Relaxed point defects in ReOsB3 (P63mc)

Each is one defect in a periodic cell, named by the atoms that it adds and removes. Nearby atoms may have rearranged, and its site needn't be the most stable one. Unless it was free, the lattice is the bulk crystal's, which may come from another functional.

Cu in place of one Re atom (B54CuOs18Re17), relaxed in r2SCAN:
90
Lattice="-8.7162 0 0 4.3581 -7.5485 0 0 0 13.1169" pbc="T T T"
B -2.889 -6.719 0.351
B 0 -6.719 0.362
B 2.889 -6.719 0.351
B -4.358 -4.175 0.351
B -1.451 -4.193 0.381
B 1.451 -4.193 0.381
B -5.802 -1.673 0.362
B -2.914 -1.673 0.362
B 0 -1.679 0.381
Cu -4.358 -5.871 1.76
Re -1.433 -5.872 1.827
Re 1.433 -5.872 1.827
Re 0 -3.355 1.831
Re -5.819 -3.338 1.827
Re -2.897 -3.338 1.827
Re -7.253 -0.855 1.827
Re -1.463 -0.855 1.827
Re -4.358 -0.839 1.822
B -2.925 -6.699 3.315
B 0 -6.722 3.3
B 2.925 -6.699 3.315
B -4.358 -4.216 3.315
B -1.464 -4.2 3.286
B 1.464 -4.2 3.286
B -5.8 -1.671 3.3
B -2.916 -1.671 3.3
B 0 -1.664 3.286
Os -4.358 -5.871 4.718
Os -1.454 -5.872 4.717
Os 1.454 -5.872 4.717
Os -5.809 -3.355 4.717
Os -2.907 -3.355 4.717
Os 0 -3.355 4.716
Os -7.263 -0.837 4.717
Os -4.358 -0.839 4.722
Os -1.453 -0.837 4.717
B -2.899 -6.713 6.195
B 0 -6.709 6.186
B 2.899 -6.713 6.195
B -4.358 -4.186 6.195
B -1.452 -4.193 6.186
B 1.452 -4.193 6.186
B -5.811 -1.678 6.186
B -2.905 -1.678 6.186
B 0 -1.679 6.186
B -4.358 -5.871 6.936
B -1.452 -5.869 6.933
B 1.452 -5.869 6.933
B -5.813 -3.355 6.933
B -2.904 -3.355 6.933
B 0 -3.355 6.93
B -7.265 -0.84 6.933
B -4.358 -0.839 6.933
B -1.452 -0.84 6.933
Re -2.902 -6.712 8.387
Re 0 -6.708 8.383
Re 2.902 -6.712 8.387
Re -4.358 -4.189 8.387
Re -1.45 -4.192 8.383
Re 1.45 -4.192 8.383
Re -5.813 -1.678 8.383
Re -2.904 -1.678 8.383
Re 0 -1.68 8.383
B -4.358 -5.871 9.838
B -1.453 -5.869 9.861
B 1.453 -5.869 9.861
B -5.812 -3.356 9.861
B -2.904 -3.356 9.861
B 0 -3.355 9.868
B -7.265 -0.84 9.861
B -4.358 -0.839 9.856
B -1.451 -0.84 9.861
Os -2.908 -6.708 11.28
Os 0 -6.712 11.271
Os 2.908 -6.708 11.28
Os -4.358 -4.197 11.28
Os -1.452 -4.193 11.278
Os 1.452 -4.193 11.278
Os -5.809 -1.677 11.271
Os -2.907 -1.677 11.271
Os 0 -1.678 11.278
B -4.358 -5.871 12.709
B -1.449 -5.867 12.745
B 1.449 -5.867 12.745
B -5.817 -3.353 12.745
B -2.9 -3.353 12.745
B 0 -3.355 12.75
B -7.265 -0.844 12.745
B -4.358 -0.839 12.739
B -1.451 -0.844 12.745

Cu in place of one Os atom (B54CuOs17Re18), relaxed in r2SCAN:
90
Lattice="-8.7162 0 0 4.3581 -7.5485 0 0 0 13.1169" pbc="T T T"
B -2.898 -6.711 0.366
B 0.003 -6.707 0.373
B 2.904 -6.711 0.366
B -4.355 -4.187 0.366
B -1.45 -4.192 0.378
B 1.456 -4.192 0.377
B -5.809 -1.676 0.372
B -2.901 -1.677 0.373
B 0.003 -1.676 0.377
Re -4.355 -5.869 1.837
Re -1.456 -5.873 1.827
Re 1.462 -5.873 1.827
Re -5.802 -3.357 1.827
Re -2.909 -3.357 1.827
Re 0.003 -3.353 1.833
Re -7.261 -0.83 1.827
Re -4.355 -0.837 1.823
Re -1.45 -0.83 1.827
B -2.924 -6.697 3.302
B 0.003 -6.72 3.299
B 2.931 -6.695 3.304
B -4.356 -4.216 3.302
B -1.464 -4.2 3.313
B 1.47 -4.2 3.313
B -5.798 -1.67 3.298
B -2.913 -1.67 3.299
B 0.003 -1.659 3.313
Cu -4.352 -5.868 4.717
Os -1.441 -5.871 4.717
Os 1.446 -5.87 4.717
Os 0.003 -3.353 4.716
Os -5.812 -3.344 4.717
Os -2.9 -3.345 4.717
Os -7.255 -0.845 4.717
Os -4.355 -0.837 4.725
Os -1.455 -0.845 4.717
B -2.905 -6.707 6.194
B 0.003 -6.716 6.195
B 2.913 -6.706 6.193
B -4.356 -4.195 6.194
B -1.454 -4.195 6.172
B 1.459 -4.194 6.172
B -5.801 -1.672 6.196
B -2.909 -1.672 6.195
B 0.002 -1.672 6.172
B -4.356 -5.87 6.905
B -1.452 -5.87 6.925
B 1.458 -5.87 6.925
B -5.807 -3.355 6.925
B -2.904 -3.355 6.925
B 0.002 -3.354 6.923
B -7.262 -0.836 6.925
B -4.355 -0.837 6.938
B -1.449 -0.835 6.925
Re -2.912 -6.703 8.376
Re 0.003 -6.707 8.387
Re 2.918 -6.703 8.377
Re -4.355 -4.203 8.376
Re -1.448 -4.191 8.378
Re 1.453 -4.191 8.378
Re -5.81 -1.677 8.387
Re -2.901 -1.677 8.387
Re 0.003 -1.679 8.378
B -4.355 -5.869 9.888
B -1.451 -5.865 9.857
B 1.457 -5.865 9.857
B -5.811 -3.357 9.857
B -2.9 -3.357 9.857
B 0.003 -3.353 9.857
B -7.265 -0.838 9.857
B -4.355 -0.837 9.86
B -1.446 -0.838 9.857
Os -2.895 -6.713 11.273
Os 0.003 -6.704 11.276
Os 2.901 -6.713 11.273
Os -4.355 -4.183 11.273
Os -1.447 -4.19 11.277
Os 1.452 -4.19 11.276
Os -5.811 -1.678 11.277
Os -2.899 -1.678 11.276
Os 0.003 -1.68 11.276
B -4.355 -5.869 12.734
B -1.45 -5.868 12.744
B 1.456 -5.868 12.744
B -5.809 -3.354 12.744
B -2.902 -3.354 12.744
B -7.262 -0.838 12.744
B -4.355 -0.837 12.742
B -1.449 -0.838 12.744
B 0.003 -3.353 12.755

Cu in place of one B atom (B53CuOs18Re18), relaxed in r2SCAN:
90
Lattice="-8.7162 0 0 4.3581 -7.5485 0 0 0 13.1169" pbc="T T T"
B -2.906 -6.709 0.397
B 0 -6.709 0.386
B 2.906 -6.709 0.397
B -4.358 -4.195 0.397
B -1.45 -4.192 0.382
B 1.45 -4.192 0.382
B -5.812 -1.678 0.386
B -2.905 -1.678 0.386
B 0 -1.681 0.382
Re -4.358 -5.871 1.826
Re -1.451 -5.868 1.835
Re 1.451 -5.868 1.835
Re -5.814 -3.355 1.835
Re -2.902 -3.355 1.835
Re 0 -3.355 1.827
Re -7.265 -0.841 1.835
Re -4.358 -0.839 1.832
Re -1.451 -0.841 1.835
B -2.91 -6.707 3.299
B 0 -6.711 3.3
B 2.91 -6.707 3.299
B -4.358 -4.199 3.299
B -1.45 -4.192 3.301
B 1.45 -4.192 3.301
B -5.81 -1.677 3.3
B -2.906 -1.677 3.3
B 0 -1.681 3.301
Os -4.358 -5.871 4.705
Os -1.452 -5.87 4.707
Os 1.452 -5.87 4.707
Os -5.812 -3.355 4.707
Os -2.904 -3.355 4.707
Os 0 -3.355 4.714
Os -7.265 -0.84 4.707
Os -4.358 -0.839 4.713
Os -1.452 -0.84 4.707
B -2.905 -6.71 6.162
B 0 -6.708 6.168
B 2.905 -6.71 6.162
B -4.358 -4.194 6.162
B -1.449 -4.191 6.174
B 1.449 -4.191 6.174
B -5.813 -1.679 6.168
B -2.904 -1.679 6.168
B 0 -1.682 6.174
B -4.358 -5.871 6.931
B -1.44 -5.869 6.904
B 1.44 -5.869 6.904
B 0 -3.355 6.929
B -5.819 -3.345 6.904
B -2.897 -3.345 6.904
B -7.259 -0.85 6.904
B -1.457 -0.85 6.904
B -4.358 -0.839 6.917
Re -2.838 -6.748 8.313
Re 2.838 -6.748 8.313
Re -4.358 -4.116 8.313
Re 0 -6.705 8.371
Re -1.455 -4.195 8.376
Re 1.455 -4.195 8.376
Re -5.814 -1.68 8.371
Re -2.902 -1.68 8.371
Re 0 -1.675 8.376
Cu -4.358 -5.871 9.866
B -1.457 -5.879 9.851
B 1.457 -5.879 9.851
B -5.802 -3.354 9.851
B -2.914 -3.354 9.851
B 0 -3.355 9.865
B -7.259 -0.831 9.851
B -4.358 -0.839 9.852
B -1.458 -0.831 9.851
Os -2.807 -6.766 11.349
Os 2.807 -6.766 11.349
Os 0 -6.701 11.284
Os -1.465 -4.201 11.283
Os 1.465 -4.201 11.283
Os -4.358 -4.08 11.349
Os -5.818 -1.682 11.284
Os -2.898 -1.682 11.284
Os 0 -1.663 11.283
B -4.358 -5.871 12.722
B 0 -3.355 12.741
B -1.442 -5.87 12.773
B 1.442 -5.87 12.773
B -5.817 -3.346 12.773
B -2.899 -3.346 12.773
B -7.259 -0.849 12.773
B -4.358 -0.839 12.759
B -1.457 -0.849 12.773
